Relaxed structures from a DFT study of the Σ55 (9-52)[11-2] symmetric tilt grain boundary in fcc Al

They can include metastable forms and reference structures, such as a clean host or a free molecule. Learned potentials proposed many of the starting structures, and made any amorphous part.

The cleaved cell (Al150), relaxed in r2SCAN:
150
Lattice="4.8924 0 0 1.6308 17.1041 0 0 0 42.3252" pbc="T T F"
Al 3.602 15.083 6.489
Al 2.057 12.978 7.235
Al 1.196 8.208 7.418
Al 6.061 15.71 7.54
Al 5.399 10.822 7.892
Al 4.516 6.084 8.15
Al 3.712 1.209 8.272
Al 4.515 13.459 8.462
Al 3.642 8.688 8.584
Al 2.986 3.843 8.774
Al 3.657 16.165 8.982
Al 2.934 11.274 9.205
Al 2.078 6.474 9.395
Al 1.265 1.687 9.459
Al 2.046 13.939 9.796
Al 1.24 9.116 10.026
Al 0.516 4.275 10.062
Al 6.129 16.554 10.314
Al 5.335 11.75 10.578
Al 4.505 6.937 10.76
Al 3.712 2.096 10.895
Al 4.481 14.395 11.102
Al 3.688 9.554 11.315
Al 2.905 4.74 11.468
Al 3.672 17.021 11.661
Al 2.867 12.191 11.889
Al 2.05 7.38 12.071
Al 1.248 2.54 12.193
Al 2.034 14.828 12.458
Al 1.245 10.035 12.682
Al 5.333 5.188 12.796
Al 4.486 0.372 12.997
Al 5.301 12.669 13.242
Al 4.497 7.849 13.427
Al 3.687 3.026 13.56
Al 4.485 15.299 13.782
Al 3.68 10.499 14.013
Al 2.865 5.677 14.159
Al 2.041 0.846 14.331
Al 2.866 13.129 14.599
Al 2.055 8.329 14.769
Al 1.237 3.487 14.883
Al 2.048 15.755 15.112
Al 1.237 10.969 15.379
Al 5.314 6.15 15.502
Al 4.495 1.307 15.671
Al 5.313 13.595 15.946
Al 4.498 8.801 16.109
Al 3.68 3.957 16.226
Al 4.494 16.216 16.43
Al 3.685 11.435 16.731
Al 2.862 6.631 16.855
Al 2.044 1.783 16.998
Al 2.873 14.058 17.294
Al 1.229 4.432 17.542
Al 2.048 9.267 17.453
Al 2.053 16.664 17.752
Al 1.237 11.893 18.1
Al 5.304 7.096 18.214
Al 4.479 2.239 18.339
Al 5.322 14.512 18.657
Al 4.492 9.716 18.795
Al 3.675 4.892 18.858
Al 2.863 0.003 19.032
Al 3.667 12.373 19.46
Al 2.843 7.584 19.566
Al 2.014 2.756 19.651
Al 2.896 14.945 20.064
Al 1.245 5.339 20.21
Al 2.056 10.154 20.176
Al 0.42 0.455 20.322
Al 6.116 12.852 20.866
Al 4.48 3.259 20.995
Al 5.298 8.061 20.958
Al 3.676 5.839 21.449
Al 4.482 10.66 21.435
Al 5.331 15.444 21.381
Al 2.878 1.018 21.489
Al 2.202 3.599 22.737
Al 3.012 8.407 22.75
Al 0.442 1.451 22.767
Al 1.232 6.198 22.759
Al 2.046 11.032 22.762
Al 2.902 15.928 22.762
Al 3.864 13.233 22.867
Al 2.881 0.986 24.04
Al 3.672 5.815 24.068
Al 4.495 10.614 24.093
Al 5.342 15.416 24.163
Al 4.452 3.236 24.542
Al 5.289 8.022 24.589
Al 1.243 12.819 24.678
Al 0.424 0.426 25.203
Al 1.237 5.306 25.304
Al 2.057 10.116 25.348
Al 2.906 14.907 25.449
Al 1.998 2.72 25.873
Al 2.833 7.543 25.97
Al 3.676 12.336 26.058
Al 4.484 17.069 26.492
Al 3.65 4.87 26.667
Al 4.48 9.689 26.734
Al 5.325 14.477 26.869
Al 4.457 2.213 27.188
Al 5.284 7.063 27.313
Al 1.232 11.857 27.426
Al 2.038 16.629 27.768
Al 1.2 4.409 27.973
Al 2.03 9.226 28.081
Al 2.864 14.018 28.225
Al 2.017 1.736 28.516
Al 2.831 6.594 28.688
Al 3.668 11.401 28.802
Al 4.475 16.174 29.099
Al 3.64 3.925 29.31
Al 4.469 8.76 29.426
Al 5.295 13.545 29.583
Al 4.458 1.269 29.85
Al 5.278 6.125 30.02
Al 1.225 10.926 30.151
Al 2.031 15.715 30.404
Al 1.202 3.452 30.615
Al 2.033 8.266 30.796
Al 2.857 13.072 30.953
Al 2.029 0.778 31.197
Al 2.85 5.628 31.393
Al 3.668 10.454 31.533
Al 4.478 15.249 31.754
Al 3.644 2.996 31.979
Al 4.488 7.844 32.134
Al 5.307 12.642 32.284
Al 4.478 0.371 32.523
Al 5.309 5.197 32.689
Al 1.223 10.014 32.832
Al 2.032 14.822 33.032
Al 1.206 2.545 33.239
Al 2.1 7.355 33.507
Al 2.907 12.176 33.658
Al 3.709 16.981 33.879
Al 2.861 4.754 34.129
Al 3.633 9.576 34.285
Al 4.447 14.382 34.479
Al 3.606 2.123 34.689
Al 4.566 6.921 34.795
Al 5.364 11.746 34.951
Al 6.168 16.563 35.163
Al 0.413 4.264 35.321
Al 1.184 9.135 35.435
Al 1.999 13.936 35.618
Al 1.157 1.658 35.836
